Relaxed crystal structures

Ag2GeSe2S (Cmc21), relaxed in HSE06+D3:
{"group": "Cmc2_1", "cell": {"a": 12.086, "b": 7.159, "c": 6.488}, "sites": [["Ag", "8b", 0.1418, 0.1496, 0], ["Ge", "4a", 0, 0.3459, 0.4798], ["Se", "8b", 0.1621, 0.1979, 0.3952], ["S", "4a", 0, 0.3639, 0.8387]]}

Cu2GeSe2S (Cmc21), relaxed in HSE06+D3:
{"group": "Cmc2_1", "cell": {"a": 11.466, "b": 6.604, "c": 6.26}, "sites": [["Cu", "8b", 0.1534, 0.1725, 0], ["Ge", "4a", 0, 0.3336, 0.4877], ["Se", "8b", 0.1677, 0.171, 0.3786], ["S", "4a", 0, 0.3422, 0.8607]]}

Cu5Ge2Se7 (C2), relaxed in HSE06+D3:
{"group": "C2", "cell": {"a": 12.169, "b": 5.569, "c": 8.579, "beta": 98.43}, "sites": [["Cu", "2a", 0, 0, 0], ["Cu", "4c", 0.2887, -0.0085, 0.8581], ["Cu", "4c", 0.8576, -0.0148, 0.5674], ["Ge", "4c", 0.5733, 0.0061, 0.7205], ["Se", "4c", 0.1442, 0.2426, 0.9253], ["Se", "4c", 0.428, 0.2457, 0.7862], ["Se", "4c", 0.7177, 0.2369, 0.6445], ["Se", "2b", 0, 0.2479, 0.5]]}

Ag2GeTe2S (Cmc21), relaxed in HSE06+D3:
{"group": "Cmc2_1", "cell": {"a": 12.991, "b": 7.301, "c": 6.715}, "sites": [["Ag", "8b", 0.1385, 0.1632, 0], ["Ge", "4a", 0, 0.3561, 0.5001], ["Te", "8b", 0.1636, 0.1975, 0.4016], ["S", "4a", 0, 0.3614, 0.8529]]}

Ag2SiSe2S (Cmc21), relaxed in HSE06+D3:
{"group": "Cmc2_1", "cell": {"a": 11.861, "b": 7.159, "c": 6.31}, "sites": [["Ag", "8b", 0.1378, 0.1395, 0], ["Si", "4a", 0, 0.3528, 0.484], ["Se", "8b", 0.159, 0.2091, 0.4028], ["S", "4a", 0, 0.3728, 0.837]]}

Au2GeSe2S (Cmc21), relaxed in HSE06+D3:
{"group": "Cmc2_1", "cell": {"a": 12.255, "b": 6.85, "c": 6.516}, "sites": [["Au", "8b", 0.1269, 0.1639, 0], ["Ge", "4a", 0, 0.332, 0.448], ["Se", "8b", 0.1669, 0.1872, 0.377], ["S", "4a", 0, 0.3628, 0.809]]}

Cu5Ge2Se7 (C2), relaxed in r2SCAN:
{"group": "C2", "cell": {"a": 12.351, "b": 5.574, "c": 8.733, "beta": 98.08}, "sites": [["Cu", "2a", 0, 0, 0], ["Cu", "4c", 0.2878, -0.0065, 0.858], ["Cu", "4c", 0.8565, -0.0139, 0.569], ["Ge", "4c", 0.5731, 0.0061, 0.7208], ["Se", "4c", 0.1447, 0.243, 0.9285], ["Se", "4c", 0.4269, 0.2498, 0.787], ["Se", "4c", 0.7181, 0.2428, 0.6442], ["Se", "2b", 0, 0.2417, 0.5]]}
